Relaxed structures from a DFT study of the reaction Ga-O + HF → Ga-F + H-O of one molecule with one Ga-O bond in amorphous InGaZnO4

They can include metastable forms, forms that only their symmetry keeps from distorting, and reference structures, such as a clean host or a free molecule. Many lattices were held, and may come from another functional. Learned potentials proposed many of the starting structures, and made any amorphous part.

A cell of the film after the reaction (1 F, 15 Ga, 1 H, 15 In, 60 O and 15 Zn atoms), relaxed in r2SCAN+rVV10:
107
Lattice="11.1948 -0.2622 -0.1347 -0.2633 10.8024 -0.077 -0.1299 -0.0784 10.6733" pbc="T T T"
O 5.022 0.59 0.008
O 3.608 6.149 0.033
O -0.129 10.005 0.092
O 7.877 10.279 0.146
O 10.112 1.832 0.235
O 9.436 7.625 0.283
O 7.071 2.83 0.423
O 3.868 3.029 0.375
Ga 2.974 7.856 0.401
Ga 0.014 7.378 0.638
Ga 9.415 9.427 0.693
Zn 2.641 4.658 0.779
Zn 8.187 6.3 0.834
Ga 5.361 6.364 0.819
Zn 6.319 9.134 0.757
Zn 8.286 1.296 0.868
Zn 0.399 1.027 0.977
In 10.415 3.868 1.098
In 3.47 1.056 1.388
O 4.512 8.175 1.363
O 1.548 7.981 1.517
O 6.852 7.435 1.761
O 5.519 4.903 1.902
O 10.989 5.831 1.859
O 8.541 4.784 1.976
Ga 7.058 3.689 2.106
F 5.844 10.313 2.236
O 9.586 9.964 2.467
O 8.43 1.899 2.68
O 2.425 4.691 2.742
O 0.973 1.11 2.836
O 3.182 10.349 2.804
O 10.962 3.191 2.976
Ga 4.305 8.872 3.093
O 3.357 2.291 3.216
Zn 10.204 1.223 3.268
In 1.496 6.627 3.262
Ga 1.535 3.01 3.435
O 6.11 2.959 3.499
Zn 1.296 10.157 3.471
In 4.468 4.269 3.582
Zn 9.729 5.447 3.594
Ga 6.924 7.246 3.594
H 5.905 0.095 3.664
O 8.751 7.242 3.914
Ga 9.771 8.794 3.865
O 3.255 7.577 3.998
O 0.393 8.556 4.08
O 5.754 8.544 4.264
Ga 3.882 1.072 4.539
O 6.08 5.893 4.538
O 5.558 0.355 4.563
In 7.721 2.206 4.635
O 8.789 4.266 4.89
O 0.375 5.842 4.886
O 9.892 1.587 5.198
O 2.384 0.072 5.274
O 1.278 3.06 5.312
O 3.627 4.811 5.403
Zn 10.464 3.418 5.456
O 9.486 9.624 5.474
In 4.289 6.883 5.756
Zn 0.417 7.613 5.895
In 6.073 9.796 6.008
O 7.684 0.6 6.056
O 4.024 2.004 6.115
In 7.335 5.213 6.081
O 6.639 3.176 6.285
In 1.676 4.846 6.42
Ga 2.521 9.707 6.575
Ga 9.566 0.498 6.722
O 4.187 8.93 6.704
In 2.027 1.753 6.794
O 2.274 6.784 6.801
O 9.997 6.998 6.777
Ga 8.956 8.469 6.83
O 7.131 8.158 6.889
In 4.652 3.775 7.068
O 5.35 5.815 7.256
O 0.946 9.045 7.287
Ga 6.998 1.786 7.528
O -0.187 4.308 7.482
O 0.237 1.259 7.901
O 8.791 1.858 8.002
O 2.663 3.523 7.953
O 7.947 5.533 8.005
O 9.137 9.882 8.042
O 6.214 0.145 8.072
O 2.919 0.189 8.053
In 10.013 5.652 8.351
Zn 6.393 6.944 8.501
Zn 1.731 7.488 8.455
O 5.883 2.95 8.708
Zn 7.394 9.872 8.886
In 10.48 2.612 8.962
In 4.316 9.995 8.955
In 0.745 10.373 8.999
Zn 7.385 4.226 9.474
O 5.871 8.62 9.506
O 0.371 6.806 9.606
O 2.618 8.832 9.604
Zn 2.279 2.733 9.666
O 9.368 4.302 9.893
O 6.534 5.87 10.223
Ga 5.316 2.293 10.337
O 1.88 0.999 10.523
O 0.886 3.786 10.61

A cell of the film after the reaction (1 F, 15 Ga, 1 H, 15 In, 60 O and 15 Zn atoms), relaxed in r2SCAN+rVV10:
107
Lattice="11.1948 -0.2622 -0.1347 -0.2633 10.8024 -0.077 -0.1299 -0.0784 10.6733" pbc="T T T"
O 5.045 0.61 -0.018
O 1.053 3.898 -0.006
O 3.652 6.25 0.133
O -0.108 10.046 0.061
O 10.124 1.835 0.222
O 9.523 7.58 0.249
O 7.927 10.248 0.176
O 7.09 2.817 0.417
O 3.907 3.078 0.388
Ga 0.085 7.278 0.638
Ga 3.072 7.994 0.555
Ga 9.475 9.376 0.692
Zn 2.652 4.741 0.794
Zn 8.254 6.253 0.767
Zn 6.326 9.165 0.798
Zn 0.436 1.037 0.946
Zn 8.301 1.276 0.858
Ga 5.418 6.396 0.878
In 10.439 3.843 1.1
In 3.486 1.099 1.35
O 1.562 7.943 1.549
O 4.611 8.208 1.535
O 6.971 7.428 1.705
O 8.567 4.766 1.968
O 5.595 4.944 1.984
O -0.119 6.036 2.007
Ga 7.082 3.668 2.097
F 5.852 10.404 2.25
O 2.949 10.238 2.441
O 9.64 9.911 2.471
O 8.46 1.913 2.66
O 0.92 1.202 2.827
O 2.462 4.7 2.776
O 10.939 3.276 3.051
Ga 4.316 9.169 3.186
Zn 10.201 1.215 3.255
O 3.365 2.255 3.253
In 1.604 6.703 3.311
Zn 1.269 10.226 3.436
O 6.111 2.913 3.493
Ga 1.52 3.038 3.453
Ga 7.135 7.148 3.513
H 6.658 9.561 3.488
In 4.47 4.231 3.574
Zn 9.89 5.331 3.59
O 8.942 7.122 3.865
Ga 9.841 8.739 3.871
O 3.419 7.71 4.087
O 0.475 8.586 4.128
O 6.472 8.803 4.092
Ga 3.887 1.083 4.607
In 7.776 2.284 4.62
O 6.126 6.071 4.603
O 4.656 10.416 4.574
O 8.829 4.27 4.923
O 0.496 5.89 4.915
O 9.873 1.55 5.191
O 2.294 0.129 5.278
O 1.294 3.05 5.336
O 3.668 4.794 5.403
Zn 10.473 3.356 5.52
O 9.428 9.587 5.451
In 4.269 6.842 5.85
O 7.541 0.631 5.934
Zn 0.456 7.626 5.952
In 7.37 5.265 6.103
In 6.033 9.766 6.054
O 4.112 1.984 6.157
O 6.662 3.231 6.273
In 1.691 4.83 6.437
Ga 2.583 9.716 6.504
Ga 9.505 0.448 6.675
In 2.046 1.743 6.822
O 10.006 6.996 6.782
Ga 8.92 8.434 6.822
O 4.194 8.843 6.839
O 2.326 6.72 6.895
O 7.097 8.118 6.914
In 4.681 3.784 7.085
O 5.375 5.79 7.305
O 1.039 9.018 7.298
Ga 6.97 1.781 7.475
O -0.178 4.281 7.495
O 0.25 1.243 7.91
O 8.776 1.825 7.919
O 2.97 0.177 8.018
O 2.689 3.516 7.95
O 7.983 5.551 8.031
O 9.087 9.877 7.998
O 6.249 0.131 8.08
In 10.054 5.651 8.363
Zn 1.853 7.496 8.535
Zn 6.393 6.938 8.55
O 5.912 2.941 8.694
In 10.452 2.562 8.936
Zn 7.4 9.861 8.927
In 4.335 9.987 8.957
In 0.822 10.37 8.992
Zn 7.405 4.213 9.455
O 0.434 6.767 9.594
O 5.882 8.617 9.554
Zn 2.282 2.802 9.683
O 2.65 8.873 9.697
O 9.392 4.271 9.878
O 6.535 5.827 10.236
Ga 5.334 2.303 10.324
O 1.898 1.053 10.476

A cell of the film with the gas or its products, at a minimum along the reaction's path (1 F, 15 Ga, 1 H, 15 In, 60 O and 15 Zn atoms), relaxed in r2SCAN+rVV10:
107
Lattice="11.1948 -0.2622 -0.1347 -0.2633 10.8024 -0.077 -0.1299 -0.0784 10.6733" pbc="T T T"
O 1.103 3.947 -0.04
O -0.101 10.002 0.01
O 5.073 0.61 0.105
O 10.204 1.852 0.243
O 7.892 10.179 0.18
O 3.889 3.071 0.324
O 3.741 6.333 0.334
O 7.189 2.711 0.379
O 9.489 7.577 0.361
Ga 0.118 7.367 0.638
Ga 3.221 8.106 0.686
Ga 9.487 9.392 0.67
Zn 8.408 1.227 0.814
Zn 2.707 4.726 0.841
Ga 5.505 6.017 0.75
Zn 8.269 6.194 0.854
Zn 6.42 8.983 0.905
Zn 0.442 0.967 1.016
In 10.502 3.878 1.12
In 3.462 1.11 1.407
O 1.621 7.994 1.557
O 6.69 7.135 1.7
O 4.626 8.782 1.656
O 5.569 4.541 1.787
O 8.604 4.655 1.967
O -0.128 6.095 1.991
Ga 7.17 3.49 2.112
O 9.987 9.934 2.376
O 8.527 1.786 2.679
O 2.502 4.766 2.795
O 2.939 10.46 2.796
O 0.979 1.283 2.862
F 7.534 9.143 2.99
O 10.986 3.329 3.074
O 3.403 2.352 3.242
Zn 10.302 1.295 3.298
In 1.514 6.697 3.311
O 6.174 2.733 3.488
Ga 1.594 3.117 3.467
Ga 4.245 9.113 3.451
Zn 1.117 10.202 3.495
In 4.616 4.193 3.619
Zn 9.822 5.279 3.615
Ga 6.921 7.21 3.556
Ga 9.631 8.611 3.615
O 8.775 6.995 3.829
O 0.274 8.56 4.134
O 3.094 7.806 4.213
O 6.241 5.62 4.342
O 4.957 10.603 4.397
Ga 3.85 1.004 4.49
In 7.793 2.133 4.647
O 5.666 8.16 4.585
O 8.869 4.101 4.922
O 0.455 5.87 4.955
H 8.488 10.177 5.136
O 9.191 9.489 5.233
O 2.3 0.088 5.335
O 9.971 1.471 5.295
O 1.318 3.079 5.348
O 3.685 4.825 5.397
Zn 10.545 3.348 5.523
In 4.282 6.896 5.798
Zn 0.472 7.656 5.919
O 7.69 0.513 6.022
In 7.384 5.131 6.008
In 5.985 9.759 6.04
O 4.105 1.971 6.052
O 6.674 3.103 6.282
In 1.733 4.87 6.444
Ga 2.566 9.722 6.593
In 2.109 1.757 6.793
O 10.014 7.076 6.754
Ga 8.956 8.504 6.844
O 2.358 6.756 6.937
O 4.185 8.915 6.909
Ga 9.678 0.695 6.972
In 4.705 3.756 7.038
O 5.453 5.795 7.192
O 7.161 8.302 7.157
O 1.013 9.039 7.344
O -0.132 4.326 7.511
Ga 6.989 1.747 7.551
O 2.729 3.518 7.94
O 8.035 5.472 7.913
O 0.281 1.337 7.961
O 9.21 9.957 7.977
O 6.269 0.119 8.128
O 2.977 0.219 8.087
O 8.782 1.968 8.072
In 10.066 5.705 8.322
Zn 6.426 6.885 8.517
Zn 1.88 7.523 8.58
O 5.899 2.93 8.711
Zn 7.387 9.724 8.887
In 10.584 2.704 9.025
In 4.373 9.981 9.044
In 0.857 10.398 9.017
Zn 7.523 4.112 9.376
O 0.404 6.838 9.588
O 5.865 8.528 9.625
Zn 2.325 2.77 9.665
O 2.699 8.862 9.758
O 9.454 4.351 9.902
O 6.66 5.709 10.134
Ga 5.367 2.304 10.375
O 1.891 1.05 10.531

A cell of the film after the reaction (1 F, 15 Ga, 1 H, 15 In, 60 O and 15 Zn atoms), relaxed in r2SCAN+rVV10:
107
Lattice="11.1948 -0.2622 -0.1347 -0.2633 10.8024 -0.077 -0.1299 -0.0784 10.6733" pbc="T T T"
O 1.103 3.947 -0.038
O -0.101 10.007 0.006
O 5.072 0.608 0.103
O 10.201 1.853 0.244
O 7.89 10.176 0.189
O 3.89 3.071 0.325
O 3.743 6.336 0.336
O 7.187 2.713 0.381
O 9.49 7.58 0.358
Ga 0.119 7.367 0.637
Ga 3.219 8.109 0.684
Ga 9.491 9.394 0.673
Zn 8.406 1.227 0.819
Zn 2.708 4.727 0.841
Ga 5.508 6.026 0.754
Zn 8.271 6.199 0.857
Zn 6.413 8.987 0.891
Zn 0.443 0.972 1.013
In 10.5 3.88 1.12
In 3.46 1.108 1.406
O 1.619 7.997 1.557
O 4.625 8.79 1.649
O 6.695 7.149 1.704
O 5.568 4.549 1.788
O 8.603 4.658 1.967
O -0.13 6.097 1.991
Ga 7.165 3.497 2.111
O 10.006 9.929 2.377
O 8.529 1.779 2.682
O 2.502 4.766 2.795
O 2.933 10.456 2.793
O 0.98 1.29 2.859
F 7.574 9.139 3.021
O 10.984 3.333 3.074
O 3.403 2.351 3.241
Zn 10.305 1.298 3.301
In 1.511 6.699 3.311
Ga 4.243 9.113 3.447
O 6.175 2.736 3.485
Ga 1.592 3.119 3.466
Zn 1.106 10.198 3.487
In 4.612 4.192 3.618
Zn 9.826 5.274 3.619
Ga 6.926 7.207 3.563
Ga 9.626 8.608 3.618
O 8.777 6.986 3.842
O 0.273 8.553 4.135
O 3.097 7.802 4.207
O 6.236 5.621 4.346
O 4.956 10.604 4.391
Ga 3.846 1.002 4.489
In 7.791 2.132 4.645
O 5.666 8.163 4.579
O 8.868 4.098 4.924
O 0.454 5.868 4.957
H 8.495 10.169 5.136
O 9.208 9.493 5.242
O 2.295 0.087 5.331
O 9.972 1.47 5.295
O 1.317 3.079 5.348
O 3.685 4.823 5.396
Zn 10.541 3.347 5.532
In 4.284 6.895 5.795
Zn 0.467 7.653 5.919
O 7.689 0.512 6.021
In 7.384 5.13 6.008
In 5.985 9.759 6.035
O 4.103 1.969 6.052
O 6.671 3.102 6.28
In 1.734 4.869 6.444
Ga 2.563 9.721 6.587
In 2.107 1.757 6.791
O 10.014 7.075 6.761
Ga 8.957 8.503 6.849
O 2.361 6.755 6.936
O 4.184 8.916 6.903
Ga 9.675 0.69 6.969
In 4.704 3.754 7.038
O 7.16 8.299 7.15
O 5.452 5.794 7.192
O 1.012 9.037 7.342
O -0.132 4.325 7.513
Ga 6.988 1.747 7.55
O 2.728 3.517 7.939
O 8.033 5.472 7.915
O 0.28 1.334 7.959
O 9.205 9.957 7.982
O 6.268 0.119 8.128
O 2.976 0.218 8.082
O 8.782 1.968 8.069
In 10.066 5.702 8.326
Zn 6.428 6.883 8.514
Zn 1.878 7.522 8.577
O 5.9 2.931 8.711
Zn 7.388 9.726 8.887
In 10.582 2.701 9.025
In 4.371 9.982 9.038
In 0.859 10.397 9.015
Zn 7.521 4.113 9.378
O 0.407 6.835 9.589
O 5.865 8.529 9.617
Zn 2.325 2.772 9.665
O 2.697 8.863 9.755
O 9.453 4.349 9.902
O 6.663 5.713 10.139
Ga 5.367 2.302 10.374
O 1.892 1.051 10.528

A cell of the film after the reaction (1 F, 15 Ga, 1 H, 15 In, 60 O and 15 Zn atoms), relaxed in r2SCAN+rVV10:
107
Lattice="10.7623 0.0658 0.0979 0.0632 10.8061 0.1781 0.0955 0.1814 10.9394" pbc="T T T"
In 1.613 4.711 0.099
In 9.994 1.988 0.195
H 4.988 2.467 0.271
O 7.626 8.448 0.326
O 4.011 2.243 0.397
O 2.696 10.691 0.376
O 8.525 0.444 0.644
In 6.461 4.776 0.576
O 6.434 2.666 0.695
F 1.658 2.625 0.785
O 0.24 6.174 1.014
In 3.763 6.896 1.063
O 10.787 8.927 1.063
Ga 4.015 0.555 1.186
Ga 9.416 5.241 1.29
O 5.693 10.616 1.549
O 10.127 3.565 1.551
O 2.927 4.923 1.728
O 0.053 0.834 1.881
O 5.731 6.4 1.869
Zn 7.326 7.582 2.003
In 1.504 10.058 2.028
O 2.619 8.228 2.24
Zn 3.311 3.029 2.425
O 7.616 4.231 2.436
Ga 6.7 2.61 2.543
O 8.845 6.481 2.638
O 3.167 1.016 2.738
Zn 10.608 7.561 2.724
In 9.046 10.727 2.829
O 7.527 9.138 3.215
O 5.117 3.293 3.304
In 10.781 2.585 3.357
O 7.262 1.126 3.467
Zn 1.999 5.206 3.501
Zn 5.318 5.388 3.474
Zn 6.055 10.366 3.484
O 1.857 3.281 3.917
Ga 8.329 5.206 3.955
O 9.984 9.074 3.982
O 0.903 6.665 4.135
Zn 2.728 7.918 4.128
O 3.67 5.96 4.186
O 1.655 10.015 4.259
Ga 3.149 0.166 4.398
O 9.862 0.991 4.438
O 9.756 4.154 4.407
O 4.583 9.755 4.444
O 6.704 5.051 4.881
Ga 8.194 8.586 4.895
Zn 5.508 3.353 5.242
O 8.846 6.818 5.324
Zn 8.083 1.161 5.437
Ga 10.777 10.205 5.381
O 6.483 8.001 5.57
O 3.504 1.213 5.801
Zn 2.462 2.821 5.8
Ga 10.675 6.8 5.789
O 3.388 7.949 5.91
Zn 3.809 5.818 6.071
O 8.694 9.943 6.116
Ga 4.98 8.961 6.161
O 6.604 2.218 6.3
Zn 9.994 3.891 6.269
O 4.065 3.788 6.466
In 7.08 6.283 6.595
O 0.5 8.216 6.606
O 9.026 2.306 6.801
O 6.012 10.384 6.832
O 0.944 3.033 6.992
O 0.564 10.707 6.973
O 10.572 5.554 7.145
In 4.989 1.263 7.4
O 5.215 6.046 7.507
O 2.523 5.742 7.611
O 8.014 4.827 7.762
In 2.445 7.78 7.771
Ga 7.615 3.019 7.89
In 7.628 9.741 7.993
In 10.454 1.488 8.051
Ga 1.249 4.501 8.107
O 4.325 8.748 8.137
Ga 10.811 9.31 8.245
O 7.504 7.631 8.352
In 4.477 4.353 8.558
O 3.546 0.922 8.796
O 5.938 2.817 8.787
In 9.284 6.008 8.983
O 9.429 10.342 8.983
In 5.554 7.376 9.162
O 1.631 9.103 9.214
O 8.751 2.439 9.408
O 2.644 3.707 9.362
O 10.272 7.785 9.428
O 0.153 4.676 9.603
Zn 3.459 9.896 9.611
O 6.572 10.779 9.593
O 0.752 1.467 9.701
Ga 2.548 1.887 10.015
Zn 7.223 1.571 10.306
O 5.063 5.622 10.257
O 2.456 6.855 10.393
Ga 0.855 7.802 10.648
O 8.356 5.628 10.823
O 4.813 8.617 10.769
Zn 9.297 9.707 10.868
Ga 6.287 9.721 11.076

A cell of the film with the gas or its products, at a minimum along the reaction's path (1 F, 15 Ga, 1 H, 15 In, 60 O and 15 Zn atoms), relaxed in r2SCAN+rVV10:
107
Lattice="11.1948 -0.2622 -0.1347 -0.2633 10.8024 -0.077 -0.1299 -0.0784 10.6733" pbc="T T T"
O 5.035 0.58 0.012
O -0.131 10.008 0.026
O 1.217 4.133 0.081
O 10.276 1.846 0.25
O 3.832 6.355 0.321
O 9.522 7.577 0.282
O 7.876 10.207 0.3
O 7.017 2.882 0.427
O 3.865 3.066 0.404
Zn 8.337 1.384 0.554
Ga 0.137 7.353 0.587
Ga 3.236 8.112 0.62
Ga 5.594 6.107 0.745
Zn 6.366 9.057 0.691
Ga 9.456 9.363 0.711
Zn 8.342 6.201 0.809
Zn 2.816 4.785 0.923
Zn 0.495 0.949 0.962
In 10.591 3.902 0.987
In 3.421 1.095 1.354
O 1.65 7.961 1.488
O 4.667 8.815 1.504
O 6.844 7.301 1.619
O 8.653 4.692 1.929
O 5.679 4.792 1.981
O -0.11 6.126 1.979
Ga 7.207 3.523 2.172
O 9.694 9.841 2.478
O 8.398 1.878 2.554
O 2.941 10.38 2.649
O 0.947 1.211 2.811
O 11.002 3.301 2.945
O 2.539 4.78 2.865
Zn 10.2 1.283 3.043
O 3.38 2.34 3.236
In 1.608 6.734 3.291
Ga 4.358 9.216 3.323
Ga 1.571 3.091 3.452
Zn 9.988 5.159 3.5
Ga 6.874 7.151 3.451
Zn 1.199 10.243 3.502
O 6.196 2.889 3.625
In 4.58 4.239 3.664
Ga 9.782 8.609 3.823
O 8.717 7.062 3.927
O 3.377 7.731 4.06
O 0.431 8.543 4.113
O 6.076 8.642 4.067
O 5.19 -0.084 4.455
Ga 3.884 1.126 4.57
O 6.124 5.911 4.621
In 7.865 2.21 4.665
O 8.899 4.214 4.878
O 0.463 5.862 4.874
O 9.969 1.45 4.969
O 2.333 0.133 5.296
O 1.293 3.041 5.325
O 3.666 4.813 5.437
O 9.483 9.457 5.429
Zn 10.501 3.269 5.578
In 7.914 5.861 5.808
In 4.271 6.858 5.826
Zn 0.436 7.567 5.94
In 6.086 9.741 5.895
O 7.743 0.589 6.085
O 4.121 2.066 6.118
Ga 9.696 0.322 6.436
O 6.743 3.144 6.41
In 1.706 4.829 6.428
Ga 2.522 9.68 6.512
O 9.871 6.872 6.698
O 7.192 7.918 6.744
O 4.174 8.873 6.695
In 2.099 1.768 6.828
O 2.235 6.775 6.829
H 7.347 3.79 6.876
Ga 8.964 8.447 6.903
F 9.08 2.49 7.059
In 4.701 3.855 7.115
O 0.941 9.012 7.28
O -0.065 4.229 7.528
O 5.112 5.885 7.48
Ga 6.969 1.641 7.643
O 0.123 1.185 7.763
O 7.971 5.151 7.759
O 6.098 0.004 7.875
O 2.906 0.147 8.017
O 2.687 3.51 7.958
O 9.117 9.913 7.97
In 10.041 5.497 8.315
Zn 6.359 6.925 8.472
Zn 1.833 7.474 8.526
O 5.788 2.89 8.697
In 10.165 2.332 8.863
In 4.331 9.952 8.932
In 0.765 10.375 8.947
Zn 7.436 10.125 8.967
O 8.157 1.397 9.077
Zn 7.403 4.062 9.434
O 5.986 8.633 9.43
O 0.322 6.83 9.508
Zn 2.193 2.905 9.705
O 2.7 8.801 9.663
O 9.397 4.156 9.814
O 6.727 5.778 10.105
O 1.867 1.073 10.407
Ga 5.285 2.291 10.357

A cell of the film after the reaction (1 F, 15 Ga, 1 H, 15 In, 60 O and 15 Zn atoms), relaxed in r2SCAN+rVV10:
107
Lattice="11.1948 -0.2622 -0.1347 -0.2633 10.8024 -0.077 -0.1299 -0.0784 10.6733" pbc="T T T"
O 5.082 0.646 0
O -0.112 10.042 -0.004
O 1.242 4.124 0.142
O 10.305 1.889 0.214
O 3.901 3.118 0.312
O 9.549 7.59 0.297
O 7.896 10.193 0.289
O 7.099 2.897 0.377
O 3.831 6.411 0.361
Zn 8.385 1.367 0.51
Ga 0.166 7.368 0.606
Ga 3.241 8.168 0.625
Zn 6.391 9.041 0.699
Ga 9.49 9.385 0.688
Ga 5.584 6.145 0.831
Zn 0.504 0.988 0.938
Zn 2.847 4.808 0.921
Zn 8.33 6.271 0.883
In 10.584 3.928 1.003
In 3.473 1.151 1.322
O 1.655 8.059 1.511
O 4.663 8.907 1.508
O 6.813 7.32 1.725
O 5.641 4.726 1.939
O 8.653 4.706 1.932
O -0.074 6.139 1.985
Ga 7.215 3.528 2.136
O 9.786 9.891 2.446
O 8.446 1.834 2.514
O 3.042 10.514 2.749
O 0.981 1.24 2.79
O 2.552 4.817 2.869
O 10.978 3.318 2.973
Zn 10.251 1.291 3.068
O 3.381 2.389 3.18
In 1.62 6.759 3.28
Ga 1.568 3.135 3.419
Ga 4.434 9.217 3.353
Zn 1.219 10.251 3.441
O 6.202 2.83 3.545
Zn 9.904 5.252 3.564
Ga 6.996 7.138 3.577
In 4.577 4.221 3.664
O 8.843 7.062 3.756
Ga 9.841 8.612 3.754
O 3.389 7.763 4.068
O 0.487 8.573 4.099
O 6.072 8.577 4.161
Ga 3.833 1.054 4.443
O 5.255 -0.062 4.501
O 6.106 5.822 4.55
In 7.871 2.06 4.566
O 8.789 4.121 4.847
O 0.467 5.9 4.864
O 9.989 1.431 5.043
O 2.316 0.13 5.286
O 1.28 3.064 5.293
O 9.434 9.387 5.363
O 3.665 4.826 5.46
Zn 10.44 3.27 5.556
H 5.611 2.504 5.813
In 4.304 6.875 5.808
Zn 0.475 7.627 5.927
O 4.092 2.123 5.967
In 6.108 9.766 5.96
O 7.821 0.602 6.132
In 7.368 5.107 6.065
O 6.456 2.947 6.177
Ga 9.732 0.182 6.441
In 1.65 4.86 6.372
Ga 2.576 9.717 6.513
O 10.044 6.906 6.738
O 4.192 8.872 6.722
In 2.056 1.766 6.756
O 7.095 8.027 6.784
Ga 8.901 8.292 6.807
O 2.322 6.736 6.884
F 8.694 2.911 7.214
In 4.543 3.877 7.238
O 5.402 5.793 7.297
O 1.021 9.031 7.28
O -0.123 4.2 7.483
Ga 7.064 1.714 7.638
O 0.084 1.191 7.737
O 6.09 0.109 7.876
O 2.603 3.488 7.95
O 9.146 9.776 7.908
O 2.928 0.22 7.991
O 8.004 5.513 7.951
In 10.104 5.563 8.314
Zn 6.486 6.971 8.48
Zn 1.862 7.516 8.531
O 5.88 2.986 8.66
In 10.121 2.37 8.803
In 4.363 10.009 8.941
Zn 7.482 10.079 8.916
In 0.782 10.392 8.927
O 8.244 1.299 9.045
Zn 7.459 4.198 9.449
O 5.991 8.666 9.436
O 0.414 6.814 9.554
Zn 2.157 2.897 9.723
O 2.725 8.863 9.666
O 9.444 4.194 9.798
O 6.69 5.842 10.179
Ga 5.349 2.351 10.322
O 1.905 1.065 10.411

A cell of the film after the gas was taken out (15 Ga, 15 In, 60 O and 15 Zn atoms), relaxed in r2SCAN+rVV10:
105
Lattice="11.1948 -0.2622 -0.1347 -0.2633 10.8024 -0.077 -0.1299 -0.0784 10.6733" pbc="T T T"
O 5.071 0.595 0.064
O -0.119 9.99 0.098
O 10.183 1.827 0.174
O 7.836 10.186 0.184
O 7.151 2.761 0.331
O 3.886 3.062 0.303
O 3.751 6.344 0.335
O 9.478 7.59 0.283
Ga 0.104 7.404 0.624
Ga 3.189 8.11 0.636
Zn 8.377 1.257 0.739
Zn 6.319 9.037 0.729
Ga 9.429 9.382 0.709
Zn 2.71 4.731 0.81
Ga 5.521 6.113 0.779
Zn 8.276 6.233 0.827
Zn 0.43 0.996 0.986
In 10.506 3.889 1.046
In 3.444 1.095 1.345
O 1.616 8 1.544
O 4.618 8.779 1.576
O 6.763 7.288 1.714
O 5.6 4.651 1.828
O 8.587 4.707 1.944
O -0.154 6.117 1.972
Ga 7.169 3.499 2.087
O 9.56 9.921 2.476
O 8.451 1.873 2.591
O 2.975 10.447 2.737
O 2.491 4.747 2.768
O 0.898 1.173 2.852
O 10.977 3.277 2.969
Zn 10.21 1.261 3.234
O 3.344 2.321 3.197
In 1.541 6.68 3.272
O 6.122 2.745 3.448
Ga 1.552 3.074 3.431
Ga 4.293 9.121 3.386
Zn 1.197 10.2 3.499
In 4.558 4.175 3.585
Zn 9.822 5.356 3.562
Ga 6.925 7.069 3.559
O 8.757 7.154 3.834
Ga 9.731 8.734 3.869
O 3.196 7.748 4.117
O 0.357 8.568 4.106
O 4.983 10.615 4.342
O 6.177 5.621 4.412
O 5.802 8.256 4.413
Ga 3.878 1.008 4.46
In 7.762 2.172 4.608
O 8.855 4.195 4.862
O 0.443 5.87 4.894
O 9.869 1.549 5.17
O 2.338 0.074 5.302
O 1.283 3.064 5.306
O 3.66 4.825 5.37
Zn 10.497 3.36 5.495
O 9.415 9.595 5.465
In 4.299 6.891 5.753
Zn 0.48 7.625 5.92
O 7.603 0.574 5.993
O 4.089 1.988 6.013
In 7.401 5.145 6.044
In 6.05 9.742 5.98
O 6.666 3.144 6.251
In 1.713 4.853 6.402
Ga 2.557 9.712 6.578
Ga 9.54 0.467 6.689
In 2.089 1.745 6.76
O 10.028 6.995 6.755
O 4.198 8.903 6.799
O 2.329 6.756 6.88
Ga 9.011 8.468 6.878
In 4.691 3.764 7.005
O 7.185 8.256 7.074
O 5.433 5.807 7.181
O 1.002 9.024 7.331
Ga 6.978 1.744 7.497
O -0.146 4.294 7.475
O 0.264 1.271 7.851
O 8.787 1.848 7.932
O 2.716 3.514 7.905
O 8.021 5.484 7.952
O 6.255 0.115 8.106
O 2.952 0.202 8.058
O 9.209 9.909 8.067
In 10.08 5.656 8.337
Zn 6.436 6.9 8.479
Zn 1.861 7.512 8.543
O 5.884 2.931 8.666
Zn 7.396 9.749 8.846
In 10.493 2.581 8.897
In 4.341 9.995 8.972
In 0.734 10.395 8.978
Zn 7.474 4.137 9.394
O 5.841 8.537 9.519
Zn 2.281 2.786 9.634
O 0.411 6.827 9.59
O 2.689 8.852 9.709
O 9.437 4.269 9.847
O 6.653 5.772 10.153
Ga 5.346 2.291 10.318
O 1.858 1.042 10.475
O 0.98 3.879 10.625
